Relaxed structures from a DFT study of the gas-phase ligand exchange Rh(cod)Cp + Al(CH3)3 → Rh(CH3)(cod) + Al(CH3)2Cp; cod: 1,5-cyclooctadiene

They can include metastable forms and fragments. Learned potentials proposed many of the starting structures.

An intermediate (1 Al, 16 C, 26 H and 1 Rh atoms, singlet), relaxed in ωB97X-D3(BJ):
44
pbc="F F F"
Rh 0.4 0.006 0.322
C 0.685 2.14 0.346
H -0.296 2.573 0.563
C 1.373 1.554 1.413
H 0.895 1.6 2.399
C 2.859 1.263 1.45
H 3.033 0.552 2.274
H 3.426 2.177 1.708
C 3.38 0.649 0.141
H 4.281 0.052 0.352
H 3.699 1.434 -0.56
C 2.342 -0.24 -0.53
H 2.557 -1.313 -0.507
C 1.451 0.21 -1.516
H 1.048 -0.541 -2.204
C 1.39 1.629 -2.039
H 2.242 1.814 -2.719
H 0.481 1.72 -2.648
C 1.353 2.673 -0.913
H 0.802 3.561 -1.257
H 2.366 3.026 -0.667
C -2.548 -0.47 1.243
H -3.437 0.032 0.847
C -1.38 0.241 1.757
H -1.347 1.328 1.833
C -0.696 -0.665 2.615
H 0.195 -0.439 3.204
C -1.397 -1.89 2.632
H -1.08 -2.796 3.153
C -2.54 -1.763 1.833
H -3.275 -2.546 1.636
Al -1.831 -0.992 -0.73
C -0.052 -2.059 -0.245
H 0.781 -2.195 0.467
H 0.283 -2.437 -1.224
H -0.807 -2.753 0.163
C -1.992 0.633 -1.846
H -3.067 0.793 -2.053
H -1.506 0.498 -2.828
H -1.601 1.562 -1.403
C -2.937 -2.439 -1.483
H -2.925 -3.381 -0.908
H -2.615 -2.684 -2.512
H -3.991 -2.116 -1.561
